Relaxed structures from a DFT study of a free-standing (110) film of 2 cation layers cut from polar orthorhombic (Pmn21) HfO2; indexed on a 3.4 × 5.1 × 3.8 Å cell, bare

They can include metastable forms, forms that only their symmetry keeps from distorting, and reference structures, such as a clean host or a free molecule. Many lattices were held, and may come from another functional. Learned potentials proposed many of the starting structures, and made any amorphous part.

A film (8 Hf and 16 O atoms), relaxed in r2SCAN+rVV10:
24
Lattice="7.2299 0 0 3.2622 6.4521 0 0 0 18.6" pbc="T T F"
O 3.674 0.702 7.013
O 8.92 3.928 7.013
O 5.3 3.215 7.281
O 3.316 6.441 7.281
Hf 5.475 1.107 7.841
Hf 3.491 4.333 7.841
Hf 1.902 0.923 7.985
Hf 7.148 4.149 7.985
O 7.463 2.191 8.494
O 5.479 5.418 8.494
O 3.056 2.498 8.828
O 8.302 5.724 8.828
O 5.336 1.677 9.772
O 3.352 4.903 9.772
O 1.638 0.832 10.107
O 6.884 4.058 10.107
Hf 7.262 1.996 10.615
Hf 5.278 5.222 10.615
Hf 3.502 2.117 10.76
Hf 8.748 5.343 10.76
O 1.7 3.224 11.32
O 6.946 6.449 11.32
O 6.66 0.315 11.587
O 4.676 3.541 11.587
